Relaxed structures from a DFT study of Mg at the Σ9 (114)[1-10] symmetric tilt grain boundary in bcc Mo

They can include metastable forms and reference structures, such as a clean host or a free molecule. Learned potentials proposed many of the starting structures, and made any amorphous part.

A periodic cell (MgMo143), relaxed in r2SCAN with the first 20 atoms held:
144
Lattice="8.9117 0 0 0 9.4523 0 0 0 27.2938" pbc="T T T"
Mo 1.114 3.699 0.082
Mo 5.57 3.699 0.082
Mo 3.342 8.425 0.082
Mo 7.798 8.425 0.082
Mo 1.114 1.07 0.304
Mo 5.57 1.07 0.304
Mo 3.342 5.796 0.304
Mo 7.798 5.796 0.304
Mo 3.342 3.192 1.466
Mo 7.798 3.192 1.466
Mo 1.114 7.918 1.466
Mo 5.57 7.918 1.466
Mo 3.342 0.528 25.355
Mo 7.798 0.528 25.355
Mo 1.114 5.255 25.355
Mo 5.57 5.255 25.355
Mo 3.342 3.078 26.033
Mo 7.798 3.078 26.033
Mo 1.114 7.804 26.033
Mo 5.57 7.804 26.033
Mo 3.343 0.625 2.087
Mo 7.799 0.625 2.087
Mo 1.115 5.351 2.087
Mo 5.571 5.352 2.086
Mo 1.116 2.662 2.861
Mo 5.572 2.662 2.859
Mo 3.344 7.388 2.858
Mo 7.8 7.387 2.858
Mo 1.117 0.062 3.553
Mo 5.572 0.061 3.555
Mo 3.345 4.788 3.556
Mo 7.8 4.788 3.556
Mo 3.344 2.131 4.347
Mo 7.801 2.131 4.348
Mo 1.116 6.857 4.348
Mo 5.573 6.856 4.348
Mo 1.117 4.256 5.046
Mo 5.573 4.255 5.047
Mo 3.346 8.982 5.046
Mo 7.801 8.982 5.046
Mo 1.118 1.625 5.811
Mo 5.574 1.627 5.81
Mo 3.346 6.351 5.809
Mo 7.8 6.352 5.809
Mo 3.345 3.736 6.525
Mo 7.803 3.736 6.525
Mo 1.117 8.462 6.52
Mo 5.573 8.464 6.522
Mo 3.346 1.092 7.315
Mo 7.8 1.092 7.316
Mo 1.118 5.815 7.318
Mo 5.573 5.818 7.32
Mo 1.117 3.204 8.019
Mo 5.573 3.206 8.023
Mo 3.343 7.931 8.019
Mo 7.804 7.931 8.019
Mo 1.118 0.583 8.771
Mo 5.573 0.579 8.771
Mo 3.343 5.303 8.773
Mo 7.804 5.303 8.773
Mo 3.349 2.7 9.495
Mo 7.8 2.7 9.495
Mo 1.118 7.422 9.483
Mo 5.574 7.423 9.491
Mo 3.35 0.035 10.273
Mo 7.798 0.035 10.273
Mo 1.118 4.762 10.293
Mo 5.575 4.764 10.295
Mo 5.576 2.148 10.984
Mo 1.119 2.152 10.996
Mo 3.351 6.889 10.981
Mo 7.8 6.89 10.982
Mo 3.383 4.203 11.693
Mo 7.767 4.203 11.694
Mo 1.12 8.9 11.669
Mo 5.575 8.93 11.702
Mo 3.346 1.621 12.38
Mo 7.806 1.621 12.381
Mo 1.12 6.375 12.377
Mo 5.575 6.395 12.383
Mo 1.121 0.86 13.731
Mo 5.576 1.017 13.727
Mg 1.119 3.669 13.731
Mo 3.362 5.774 13.74
Mo 7.79 5.775 13.74
Mo 5.572 3.645 13.88
Mo 3.364 8.38 13.94
Mo 7.778 8.38 13.943
Mo 3.337 1.555 15.105
Mo 7.811 1.553 15.105
Mo 1.118 6.29 15.136
Mo 5.574 6.307 15.112
Mo 3.379 4.135 15.784
Mo 7.767 4.134 15.783
Mo 1.117 8.822 15.785
Mo 5.572 8.851 15.754
Mo 1.118 2.084 16.497
Mo 5.573 2.066 16.506
Mo 3.349 6.8 16.531
Mo 7.796 6.799 16.531
Mo 1.117 4.676 17.215
Mo 5.573 4.672 17.197
Mo 3.348 9.404 17.21
Mo 7.797 9.404 17.21
Mo 3.349 2.609 18.005
Mo 7.798 2.609 18.004
Mo 1.117 7.334 18.015
Mo 5.573 7.332 18.007
Mo 1.116 0.49 18.706
Mo 5.572 0.485 18.708
Mo 3.34 5.21 18.722
Mo 7.805 5.21 18.722
Mo 1.117 3.104 19.471
Mo 5.573 3.108 19.466
Mo 3.342 7.837 19.475
Mo 7.803 7.837 19.474
Mo 3.345 0.997 20.179
Mo 7.799 0.997 20.18
Mo 1.116 5.722 20.182
Mo 5.572 5.722 20.176
Mo 3.344 3.639 20.978
Mo 7.801 3.639 20.977
Mo 1.117 8.366 20.978
Mo 5.573 8.368 20.976
Mo 1.116 1.525 21.681
Mo 5.572 1.526 21.682
Mo 3.346 6.253 21.687
Mo 7.798 6.253 21.688
Mo 1.116 4.148 22.435
Mo 5.571 4.146 22.435
Mo 3.344 8.875 22.435
Mo 7.799 8.875 22.434
Mo 3.343 2.025 23.151
Mo 7.799 2.025 23.151
Mo 1.115 6.751 23.151
Mo 5.571 6.752 23.15
Mo 3.343 4.685 23.942
Mo 7.799 4.684 23.941
Mo 1.116 9.411 23.942
Mo 5.571 9.41 23.939
Mo 1.115 2.56 24.649
Mo 5.571 2.559 24.651
Mo 3.343 7.285 24.653
Mo 7.799 7.286 24.653

A periodic cell (MgMo143), relaxed in r2SCAN with the first 20 atoms held:
144
Lattice="8.9117 0 0 0 9.4523 0 0 0 27.2938" pbc="T T T"
Mo 1.114 3.699 0.082
Mo 5.57 3.699 0.082
Mo 3.342 8.425 0.082
Mo 7.798 8.425 0.082
Mo 1.114 1.07 0.304
Mo 5.57 1.07 0.304
Mo 3.342 5.796 0.304
Mo 7.798 5.796 0.304
Mo 3.342 3.192 1.466
Mo 7.798 3.192 1.466
Mo 1.114 7.918 1.466
Mo 5.57 7.918 1.466
Mo 3.342 0.528 25.355
Mo 7.798 0.528 25.355
Mo 1.114 5.255 25.355
Mo 5.57 5.255 25.355
Mo 3.342 3.078 26.033
Mo 7.798 3.078 26.033
Mo 1.114 7.804 26.033
Mo 5.57 7.804 26.033
Mo 3.342 0.625 2.088
Mo 7.798 0.625 2.089
Mo 1.114 5.351 2.085
Mo 5.57 5.352 2.085
Mo 1.115 2.662 2.86
Mo 5.571 2.661 2.86
Mo 3.343 7.387 2.863
Mo 7.799 7.387 2.863
Mo 1.115 0.061 3.557
Mo 5.571 0.061 3.556
Mo 3.343 4.787 3.558
Mo 7.799 4.787 3.558
Mo 3.342 2.131 4.348
Mo 7.799 2.131 4.349
Mo 1.114 6.856 4.347
Mo 5.571 6.856 4.347
Mo 1.115 4.256 5.048
Mo 5.571 4.256 5.048
Mo 3.343 8.979 5.049
Mo 7.799 8.979 5.048
Mo 1.114 1.625 5.81
Mo 5.571 1.624 5.81
Mo 3.342 6.348 5.817
Mo 7.798 6.347 5.819
Mo 3.342 3.734 6.528
Mo 7.799 3.734 6.531
Mo 1.115 8.46 6.524
Mo 5.57 8.459 6.524
Mo 3.342 1.088 7.316
Mo 7.798 1.089 7.317
Mo 1.114 5.818 7.314
Mo 5.569 5.818 7.314
Mo 1.114 3.205 8.018
Mo 5.57 3.205 8.018
Mo 3.342 7.926 8.029
Mo 7.798 7.928 8.024
Mo 1.113 0.575 8.776
Mo 5.569 0.575 8.776
Mo 3.342 5.298 8.793
Mo 7.797 5.295 8.796
Mo 3.342 2.693 9.496
Mo 7.798 2.693 9.504
Mo 1.113 7.42 9.493
Mo 5.571 7.42 9.493
Mo 3.342 0.028 10.271
Mo 7.798 0.037 10.276
Mo 1.111 4.77 10.282
Mo 5.573 4.77 10.283
Mo 1.112 2.153 10.975
Mo 5.571 2.152 10.974
Mo 3.343 6.889 11.005
Mo 7.799 6.914 10.986
Mo 3.342 4.184 11.734
Mo 7.798 4.189 11.747
Mo 1.12 8.926 11.713
Mo 5.566 8.925 11.713
Mo 3.344 1.6 12.369
Mo 7.799 1.62 12.38
Mo 1.118 6.368 12.391
Mo 5.569 6.368 12.391
Mo 1.17 3.688 13.467
Mo 5.512 3.685 13.472
Mo 1.128 1.045 13.728
Mo 5.56 1.044 13.728
Mo 7.799 5.832 13.694
Mo 3.344 5.758 13.773
Mo 3.338 8.371 13.95
Mo 7.798 8.386 13.953
Mo 7.798 1.399 15.113
Mo 3.342 1.578 15.104
Mo 1.091 6.262 15.143
Mo 5.594 6.262 15.143
Mg 7.798 4.052 15.643
Mo 1.131 8.816 15.74
Mo 5.55 8.817 15.741
Mo 3.342 4.12 15.786
Mo 1.096 2.082 16.498
Mo 5.588 2.082 16.498
Mo 3.341 6.799 16.512
Mo 7.798 6.789 16.528
Mo 3.341 9.403 17.196
Mo 7.797 9.38 17.205
Mo 1.142 4.672 17.256
Mo 5.541 4.671 17.255
Mo 3.342 2.585 18.003
Mo 7.798 2.577 18.015
Mo 1.119 7.323 18.011
Mo 5.565 7.323 18.011
Mo 1.119 0.468 18.701
Mo 5.564 0.468 18.701
Mo 3.342 5.197 18.713
Mo 7.798 5.187 18.69
Mo 1.119 3.1 19.467
Mo 5.565 3.099 19.467
Mo 3.342 7.822 19.469
Mo 7.798 7.831 19.477
Mo 3.341 0.987 20.177
Mo 7.798 0.99 20.174
Mo 1.108 5.717 20.196
Mo 5.576 5.718 20.196
Mo 3.343 3.631 20.973
Mo 7.798 3.63 20.98
Mo 1.109 8.362 20.974
Mo 5.574 8.362 20.974
Mo 1.116 1.517 21.678
Mo 5.57 1.517 21.678
Mo 3.342 6.244 21.673
Mo 7.798 6.242 21.669
Mo 1.113 4.143 22.434
Mo 5.572 4.143 22.433
Mo 3.342 8.869 22.433
Mo 7.799 8.868 22.437
Mo 3.342 2.022 23.147
Mo 7.798 2.021 23.146
Mo 1.115 6.746 23.157
Mo 5.571 6.747 23.157
Mo 3.343 4.68 23.942
Mo 7.799 4.679 23.942
Mo 1.116 9.409 23.938
Mo 5.57 9.409 23.937
Mo 3.343 7.282 24.648
Mo 7.799 7.284 24.642
Mo 1.115 2.556 24.651
Mo 5.571 2.556 24.651

A periodic cell (MgMo143), relaxed in r2SCAN with the first 20 atoms held:
144
Lattice="8.9117 0 0 0 9.4523 0 0 0 27.2938" pbc="T T T"
Mo 1.114 3.699 0.082
Mo 5.57 3.699 0.082
Mo 3.342 8.425 0.082
Mo 7.798 8.425 0.082
Mo 1.114 1.07 0.304
Mo 5.57 1.07 0.304
Mo 3.342 5.796 0.304
Mo 7.798 5.796 0.304
Mo 3.342 3.192 1.466
Mo 7.798 3.192 1.466
Mo 1.114 7.918 1.466
Mo 5.57 7.918 1.466
Mo 3.342 0.528 25.355
Mo 7.798 0.528 25.355
Mo 1.114 5.255 25.355
Mo 5.57 5.255 25.355
Mo 3.342 3.078 26.033
Mo 7.798 3.078 26.033
Mo 1.114 7.804 26.033
Mo 5.57 7.804 26.033
Mo 3.343 0.622 2.09
Mo 7.798 0.624 2.084
Mo 5.569 5.35 2.087
Mo 1.116 5.351 2.086
Mo 1.115 2.657 2.858
Mo 5.571 2.657 2.858
Mo 3.344 7.384 2.863
Mo 7.799 7.382 2.867
Mo 1.116 0.058 3.555
Mo 5.571 0.059 3.555
Mo 3.343 4.782 3.556
Mo 7.799 4.781 3.555
Mo 3.343 2.124 4.349
Mo 1.115 6.85 4.342
Mo 5.57 6.851 4.341
Mo 7.799 2.125 4.351
Mo 1.114 4.248 5.044
Mo 5.572 4.249 5.045
Mo 3.343 8.973 5.049
Mo 7.799 8.974 5.043
Mo 1.117 1.618 5.811
Mo 5.57 1.618 5.811
Mo 3.343 6.339 5.822
Mo 7.799 6.335 5.827
Mo 3.343 3.726 6.53
Mo 7.799 3.724 6.522
Mo 1.111 8.454 6.521
Mo 5.574 8.453 6.52
Mo 3.342 1.078 7.317
Mo 7.797 1.08 7.313
Mo 1.108 5.808 7.301
Mo 5.576 5.809 7.3
Mo 1.118 3.195 8.017
Mo 5.566 3.195 8.017
Mo 3.342 7.912 8.025
Mo 7.798 7.92 8.014
Mo 1.119 0.559 8.772
Mo 5.564 0.559 8.772
Mo 3.342 5.286 8.784
Mo 7.798 5.276 8.813
Mo 3.342 2.668 9.495
Mo 7.799 2.662 9.479
Mo 1.117 7.408 9.482
Mo 5.567 7.409 9.482
Mo 1.138 4.76 10.247
Mo 5.546 4.759 10.247
Mo 3.342 0.031 10.288
Mo 7.798 0.008 10.26
Mo 1.096 2.155 10.987
Mo 5.591 2.155 10.987
Mo 3.344 6.885 11.002
Mo 7.798 6.878 10.99
Mo 3.343 4.184 11.687
Mo 1.134 8.892 11.695
Mo 5.552 8.892 11.696
Mg 7.798 4.1 11.848
Mo 7.8 1.438 12.367
Mo 3.344 1.644 12.385
Mo 5.575 6.349 12.356
Mo 1.113 6.35 12.356
Mo 1.128 1.024 13.721
Mo 5.56 1.026 13.721
Mo 3.343 5.749 13.725
Mo 7.802 5.864 13.771
Mo 3.34 8.361 13.916
Mo 1.165 3.667 14.024
Mo 5.517 3.67 14.031
Mo 7.794 8.383 14.078
Mo 3.341 1.544 15.118
Mo 7.797 1.573 15.099
Mo 1.116 6.28 15.112
Mo 5.567 6.279 15.112
Mo 7.797 4.134 15.726
Mo 1.116 8.851 15.75
Mo 5.566 8.85 15.748
Mo 3.34 4.117 15.752
Mo 1.109 2.08 16.512
Mo 5.572 2.08 16.512
Mo 3.341 6.802 16.515
Mo 7.796 6.818 16.537
Mo 1.107 4.682 17.217
Mo 5.574 4.682 17.218
Mo 3.341 9.405 17.213
Mo 7.797 9.41 17.218
Mo 3.342 2.608 18.003
Mo 7.797 2.609 17.995
Mo 1.114 7.333 18.006
Mo 5.569 7.333 18.006
Mo 1.115 0.484 18.703
Mo 5.567 0.484 18.704
Mo 3.341 5.208 18.705
Mo 7.797 5.207 18.701
Mo 1.114 3.109 19.467
Mo 5.569 3.109 19.467
Mo 3.341 7.835 19.471
Mo 7.798 7.84 19.474
Mo 3.342 0.997 20.181
Mo 7.798 0.999 20.183
Mo 1.114 5.724 20.185
Mo 5.569 5.725 20.185
Mo 3.342 3.639 20.975
Mo 7.798 3.641 20.973
Mo 1.115 8.367 20.975
Mo 5.57 8.367 20.974
Mo 1.113 1.526 21.681
Mo 5.57 1.526 21.681
Mo 3.342 6.252 21.681
Mo 7.798 6.251 21.68
Mo 1.115 4.148 22.433
Mo 5.57 4.148 22.433
Mo 3.342 8.875 22.433
Mo 7.798 8.875 22.435
Mo 3.342 2.026 23.151
Mo 7.798 2.026 23.151
Mo 1.114 6.752 23.152
Mo 5.57 6.753 23.152
Mo 3.343 4.685 23.939
Mo 7.798 4.685 23.939
Mo 1.114 9.411 23.94
Mo 5.571 9.41 23.939
Mo 1.115 2.56 24.648
Mo 5.57 2.56 24.649
Mo 3.343 7.286 24.65
Mo 7.799 7.285 24.651

A periodic cell (MgMo143), relaxed in r2SCAN with the first 20 atoms held:
144
Lattice="8.9117 0 0 0 9.4523 0 0 0 27.2938" pbc="T T T"
Mo 1.114 3.699 0.082
Mo 5.57 3.699 0.082
Mo 3.342 8.425 0.082
Mo 7.798 8.425 0.082
Mo 1.114 1.07 0.304
Mo 5.57 1.07 0.304
Mo 3.342 5.796 0.304
Mo 7.798 5.796 0.304
Mo 3.342 3.192 1.466
Mo 7.798 3.192 1.466
Mo 1.114 7.918 1.466
Mo 5.57 7.918 1.466
Mo 3.342 0.528 25.355
Mo 7.798 0.528 25.355
Mo 1.114 5.255 25.355
Mo 5.57 5.255 25.355
Mo 3.342 3.078 26.033
Mo 7.798 3.078 26.033
Mo 1.114 7.804 26.033
Mo 5.57 7.804 26.033
Mo 3.342 0.626 2.091
Mo 7.798 0.626 2.091
Mo 1.115 5.351 2.09
Mo 5.571 5.352 2.091
Mo 1.116 2.663 2.864
Mo 5.571 2.664 2.864
Mo 3.344 7.389 2.864
Mo 7.8 7.389 2.864
Mo 1.116 0.064 3.56
Mo 5.572 0.063 3.559
Mo 3.344 4.79 3.559
Mo 7.799 4.789 3.559
Mo 3.343 2.133 4.353
Mo 7.799 2.133 4.352
Mo 1.115 6.859 4.353
Mo 5.571 6.859 4.353
Mo 1.116 4.258 5.054
Mo 5.572 4.258 5.054
Mo 3.343 8.983 5.053
Mo 7.799 8.983 5.053
Mo 1.115 1.627 5.818
Mo 5.571 1.629 5.816
Mo 3.343 6.354 5.819
Mo 7.8 6.354 5.819
Mo 3.342 3.739 6.531
Mo 7.799 3.739 6.531
Mo 1.116 8.465 6.531
Mo 5.571 8.465 6.531
Mo 3.342 1.095 7.323
Mo 7.799 1.095 7.323
Mo 1.115 5.82 7.328
Mo 5.57 5.82 7.325
Mo 1.115 3.209 8.033
Mo 5.571 3.209 8.032
Mo 3.342 7.934 8.033
Mo 7.798 7.933 8.033
Mo 1.114 0.582 8.787
Mo 5.57 0.583 8.782
Mo 3.342 5.307 8.79
Mo 7.798 5.307 8.79
Mo 3.342 2.704 9.501
Mo 7.8 2.704 9.501
Mo 1.115 7.427 9.504
Mo 5.571 7.427 9.501
Mo 3.343 0.042 10.285
Mo 7.799 0.042 10.285
Mo 1.115 4.769 10.301
Mo 5.571 4.769 10.296
Mo 1.115 2.161 10.999
Mo 5.571 2.168 11
Mo 3.342 6.895 11.004
Mo 7.801 6.895 11.004
Mo 3.338 4.195 11.722
Mo 7.805 4.195 11.723
Mo 1.115 8.93 11.716
Mo 5.571 8.917 11.7
Mo 3.336 1.642 12.374
Mo 7.809 1.641 12.373
Mo 1.116 6.388 12.4
Mo 5.572 6.373 12.383
Mo 1.117 1.018 13.747
Mo 5.573 1.025 13.715
Mo 3.342 5.746 13.739
Mo 7.803 5.746 13.739
Mo 1.112 3.65 13.789
Mo 5.57 3.657 13.909
Mo 3.366 8.374 13.959
Mo 7.773 8.375 13.962
Mo 3.39 1.519 15.077
Mo 7.75 1.518 15.076
Mo 1.114 6.274 15.123
Mo 5.57 6.259 15.112
Mo 3.325 4.088 15.741
Mo 7.813 4.088 15.741
Mo 1.114 8.806 15.735
Mo 5.57 8.825 15.737
Mg 1.114 2.106 16.448
Mo 5.569 2.06 16.504
Mo 3.351 6.795 16.504
Mo 7.788 6.794 16.504
Mo 1.113 4.728 17.243
Mo 5.569 4.668 17.194
Mo 3.32 9.41 17.199
Mo 7.818 9.41 17.198
Mo 3.377 2.607 18.011
Mo 7.762 2.608 18.011
Mo 1.114 7.311 18
Mo 5.569 7.332 17.992
Mo 1.113 0.453 18.739
Mo 5.569 0.465 18.699
Mo 3.349 5.202 18.706
Mo 7.79 5.202 18.705
Mo 1.113 3.085 19.428
Mo 5.57 3.103 19.459
Mo 3.347 7.82 19.463
Mo 7.792 7.82 19.463
Mo 3.348 0.992 20.18
Mo 7.791 0.992 20.179
Mo 1.114 5.724 20.192
Mo 5.569 5.71 20.173
Mo 3.337 3.636 20.977
Mo 7.803 3.637 20.977
Mo 1.113 8.366 20.956
Mo 5.57 8.361 20.968
Mo 1.114 1.525 21.689
Mo 5.57 1.52 21.674
Mo 3.336 6.252 21.677
Mo 7.802 6.252 21.677
Mo 1.114 4.139 22.422
Mo 5.57 4.145 22.424
Mo 3.34 8.872 22.427
Mo 7.8 8.872 22.427
Mo 3.34 2.024 23.148
Mo 7.799 2.024 23.147
Mo 5.57 6.749 23.147
Mo 1.114 6.746 23.157
Mo 3.344 4.681 23.942
Mo 7.798 4.68 23.942
Mo 1.114 9.406 23.929
Mo 5.571 9.408 23.936
Mo 3.343 7.284 24.648
Mo 7.797 7.284 24.647
Mo 1.115 2.558 24.652
Mo 5.571 2.555 24.651

A periodic cell (MgMo143), relaxed in r2SCAN with the first 20 atoms held:
144
Lattice="8.9117 0 0 0 9.4523 0 0 0 27.2938" pbc="T T T"
Mo 1.114 3.699 0.082
Mo 5.57 3.699 0.082
Mo 3.342 8.425 0.082
Mo 7.798 8.425 0.082
Mo 1.114 1.07 0.304
Mo 5.57 1.07 0.304
Mo 3.342 5.796 0.304
Mo 7.798 5.796 0.304
Mo 3.342 3.192 1.466
Mo 7.798 3.192 1.466
Mo 1.114 7.918 1.466
Mo 5.57 7.918 1.466
Mo 3.342 0.528 25.355
Mo 7.798 0.528 25.355
Mo 1.114 5.255 25.355
Mo 5.57 5.255 25.355
Mo 3.342 3.078 26.033
Mo 7.798 3.078 26.033
Mo 1.114 7.804 26.033
Mo 5.57 7.804 26.033
Mo 3.341 0.628 2.092
Mo 7.8 0.628 2.091
Mo 1.114 5.353 2.099
Mo 5.571 5.353 2.093
Mo 1.115 2.669 2.861
Mo 5.571 2.665 2.862
Mo 3.344 7.394 2.863
Mo 7.799 7.394 2.863
Mo 1.115 0.067 3.566
Mo 5.571 0.069 3.56
Mo 3.345 4.794 3.556
Mo 7.797 4.794 3.556
Mo 1.115 6.864 4.346
Mo 3.341 2.141 4.352
Mo 7.799 2.141 4.353
Mo 5.57 6.868 4.353
Mo 1.115 4.262 5.063
Mo 5.571 4.266 5.06
Mo 3.342 8.994 5.058
Mo 7.8 8.994 5.058
Mo 1.114 1.644 5.805
Mo 5.57 1.639 5.822
Mo 3.338 6.371 5.817
Mo 7.803 6.37 5.817
Mo 3.337 3.752 6.525
Mo 7.803 3.753 6.525
Mo 1.114 8.483 6.545
Mo 5.57 8.476 6.532
Mo 3.348 1.108 7.319
Mo 7.791 1.108 7.32
Mo 1.114 5.845 7.31
Mo 5.57 5.831 7.323
Mo 5.569 3.224 8.033
Mo 3.348 7.945 8.036
Mo 7.791 7.945 8.035
Mo 1.113 3.204 8.061
Mo 1.113 0.579 8.753
Mo 5.569 0.59 8.792
Mo 3.346 5.326 8.776
Mo 7.792 5.326 8.777
Mo 3.373 2.725 9.488
Mo 7.765 2.725 9.489
Mo 1.114 7.434 9.505
Mo 5.57 7.452 9.508
Mo 1.114 4.85 10.246
Mo 3.319 0.076 10.297
Mo 7.821 0.077 10.297
Mo 5.569 4.793 10.284
Mo 5.569 2.179 11.011
Mo 3.353 6.913 11.011
Mo 7.787 6.913 11.011
Mg 1.114 2.235 11.086
Mo 3.338 4.192 11.692
Mo 7.802 4.191 11.693
Mo 1.115 8.909 11.715
Mo 5.57 8.923 11.711
Mo 3.414 1.636 12.423
Mo 7.727 1.635 12.423
Mo 1.115 6.37 12.38
Mo 5.571 6.363 12.385
Mo 1.115 1.018 13.713
Mo 5.57 0.996 13.745
Mo 3.345 5.735 13.725
Mo 7.797 5.734 13.724
Mo 3.354 8.353 13.936
Mo 7.778 8.352 13.94
Mo 1.112 3.644 13.981
Mo 5.566 3.648 13.988
Mo 3.328 1.522 15.127
Mo 7.807 1.523 15.127
Mo 5.568 6.242 15.116
Mo 1.113 6.252 15.105
Mo 3.337 4.086 15.739
Mo 7.798 4.085 15.738
Mo 1.111 8.816 15.73
Mo 5.567 8.803 15.754
Mo 1.111 2.044 16.514
Mo 5.567 2.044 16.509
Mo 3.337 6.772 16.513
Mo 7.797 6.771 16.512
Mo 1.111 4.65 17.21
Mo 5.567 4.647 17.209
Mo 3.337 9.372 17.209
Mo 7.798 9.372 17.209
Mo 3.34 2.58 18.006
Mo 7.796 2.581 18.006
Mo 1.112 7.303 17.999
Mo 5.568 7.304 18.002
Mo 1.112 0.456 18.698
Mo 5.568 0.455 18.704
Mo 3.34 5.182 18.701
Mo 7.795 5.182 18.7
Mo 1.112 3.085 19.465
Mo 5.569 3.084 19.465
Mo 3.341 7.81 19.465
Mo 7.796 7.81 19.465
Mo 3.34 0.975 20.179
Mo 7.797 0.975 20.179
Mo 1.113 5.702 20.181
Mo 5.569 5.701 20.18
Mo 3.341 3.622 20.975
Mo 7.797 3.622 20.975
Mo 1.113 8.348 20.972
Mo 5.569 8.348 20.973
Mo 1.113 1.508 21.679
Mo 5.569 1.509 21.68
Mo 3.341 6.235 21.678
Mo 7.797 6.235 21.678
Mo 1.114 4.134 22.432
Mo 5.569 4.135 22.431
Mo 3.342 8.86 22.432
Mo 7.797 8.861 22.432
Mo 3.341 2.015 23.149
Mo 7.797 2.015 23.15
Mo 1.114 6.742 23.15
Mo 5.569 6.741 23.15
Mo 3.342 4.677 23.939
Mo 7.798 4.677 23.939
Mo 1.114 9.402 23.936
Mo 5.57 9.402 23.938
Mo 1.114 2.554 24.649
Mo 5.57 2.554 24.649
Mo 3.342 7.28 24.649
Mo 7.798 7.28 24.649

A periodic cell (MgMo143), relaxed in r2SCAN with the first 20 atoms held:
144
Lattice="8.9117 0 0 0 9.4523 0 0 0 27.2938" pbc="T T T"
Mo 1.114 3.699 0.082
Mo 5.57 3.699 0.082
Mo 3.342 8.425 0.082
Mo 7.798 8.425 0.082
Mo 1.114 1.07 0.304
Mo 5.57 1.07 0.304
Mo 3.342 5.796 0.304
Mo 7.798 5.796 0.304
Mo 3.342 3.192 1.466
Mo 7.798 3.192 1.466
Mo 1.114 7.918 1.466
Mo 5.57 7.918 1.466
Mo 3.342 0.528 25.355
Mo 7.798 0.528 25.355
Mo 1.114 5.255 25.355
Mo 5.57 5.255 25.355
Mo 3.342 3.078 26.033
Mo 7.798 3.078 26.033
Mo 1.114 7.804 26.033
Mo 5.57 7.804 26.033
Mo 3.342 0.616 2.087
Mo 7.798 0.616 2.088
Mo 1.112 5.343 2.09
Mo 5.571 5.343 2.09
Mo 1.113 2.646 2.853
Mo 5.572 2.646 2.854
Mo 3.342 7.37 2.865
Mo 7.798 7.373 2.863
Mo 1.115 0.043 3.56
Mo 5.569 0.043 3.559
Mo 3.342 4.765 3.557
Mo 7.798 4.768 3.56
Mo 1.114 6.834 4.349
Mo 5.57 6.834 4.35
Mo 3.342 2.103 4.352
Mo 7.798 2.107 4.354
Mo 1.12 4.228 5.05
Mo 5.565 4.228 5.05
Mo 3.342 8.954 5.041
Mo 7.798 8.955 5.053
Mo 1.12 1.594 5.807
Mo 5.564 1.594 5.806
Mo 3.342 6.317 5.823
Mo 7.798 6.314 5.818
Mo 3.342 3.703 6.527
Mo 7.797 3.693 6.529
Mo 1.109 8.425 6.526
Mo 5.575 8.426 6.526
Mo 3.342 1.044 7.333
Mo 7.798 1.048 7.319
Mo 1.109 5.767 7.317
Mo 5.574 5.767 7.317
Mo 1.106 3.158 8.025
Mo 5.577 3.157 8.026
Mo 3.341 7.862 7.986
Mo 7.798 7.87 8.023
Mo 1.071 0.531 8.761
Mo 5.612 0.531 8.76
Mo 3.341 5.238 8.79
Mo 7.797 5.255 8.797
Mo 7.798 2.649 9.502
Mo 3.342 2.667 9.491
Mo 1.138 7.378 9.505
Mo 5.545 7.379 9.504
Mo 1.103 4.7 10.286
Mo 5.581 4.699 10.285
Mg 3.342 9.43 10.266
Mo 7.797 9.433 10.284
Mo 1.14 2.084 10.979
Mo 5.545 2.084 10.98
Mo 3.341 6.762 10.999
Mo 7.798 6.814 10.974
Mo 3.343 4.143 11.757
Mo 7.8 4.121 11.751
Mo 1.076 8.844 11.784
Mo 5.609 8.844 11.785
Mo 3.343 1.628 12.437
Mo 7.8 1.578 12.383
Mo 1.109 6.281 12.381
Mo 5.578 6.28 12.38
Mo 3.344 8.41 13.484
Mo 7.798 8.398 13.454
Mo 1.119 3.666 13.63
Mo 5.563 3.667 13.638
Mo 1.119 1.034 13.769
Mo 5.573 1.036 13.77
Mo 3.345 5.765 13.771
Mo 7.801 5.758 13.751
Mo 3.345 1.61 15.126
Mo 7.801 1.608 15.112
Mo 1.117 6.362 15.107
Mo 5.571 6.361 15.109
Mo 3.342 4.17 15.762
Mo 7.8 4.169 15.763
Mo 1.119 8.899 15.788
Mo 5.569 8.899 15.787
Mo 1.114 2.131 16.498
Mo 5.572 2.131 16.499
Mo 3.343 6.86 16.496
Mo 7.799 6.861 16.487
Mo 7.798 0.001 17.205
Mo 1.114 4.729 17.192
Mo 5.571 4.729 17.192
Mo 3.343 9.451 17.216
Mo 3.343 2.659 17.995
Mo 7.799 2.658 17.992
Mo 1.114 7.384 17.997
Mo 5.573 7.384 17.997
Mo 1.115 0.53 18.715
Mo 5.572 0.53 18.715
Mo 3.343 5.254 18.706
Mo 7.799 5.254 18.705
Mo 1.114 3.147 19.461
Mo 5.571 3.148 19.461
Mo 3.343 7.872 19.461
Mo 7.799 7.872 19.46
Mo 3.343 1.032 20.173
Mo 7.798 1.031 20.171
Mo 1.115 5.756 20.168
Mo 5.57 5.756 20.168
Mo 3.344 3.67 20.971
Mo 7.799 3.671 20.97
Mo 1.115 8.395 20.973
Mo 5.571 8.395 20.973
Mo 1.115 1.554 21.68
Mo 5.571 1.554 21.681
Mo 3.343 6.279 21.678
Mo 7.799 6.278 21.677
Mo 1.115 4.171 22.428
Mo 5.571 4.17 22.428
Mo 3.343 8.896 22.43
Mo 7.799 8.896 22.43
Mo 3.342 2.043 23.147
Mo 7.799 2.042 23.147
Mo 1.114 6.768 23.146
Mo 5.571 6.768 23.146
Mo 3.343 4.697 23.938
Mo 7.799 4.697 23.939
Mo 1.115 9.423 23.941
Mo 5.571 9.423 23.941
Mo 1.115 2.569 24.648
Mo 5.571 2.569 24.648
Mo 3.343 7.295 24.649
Mo 7.799 7.294 24.649
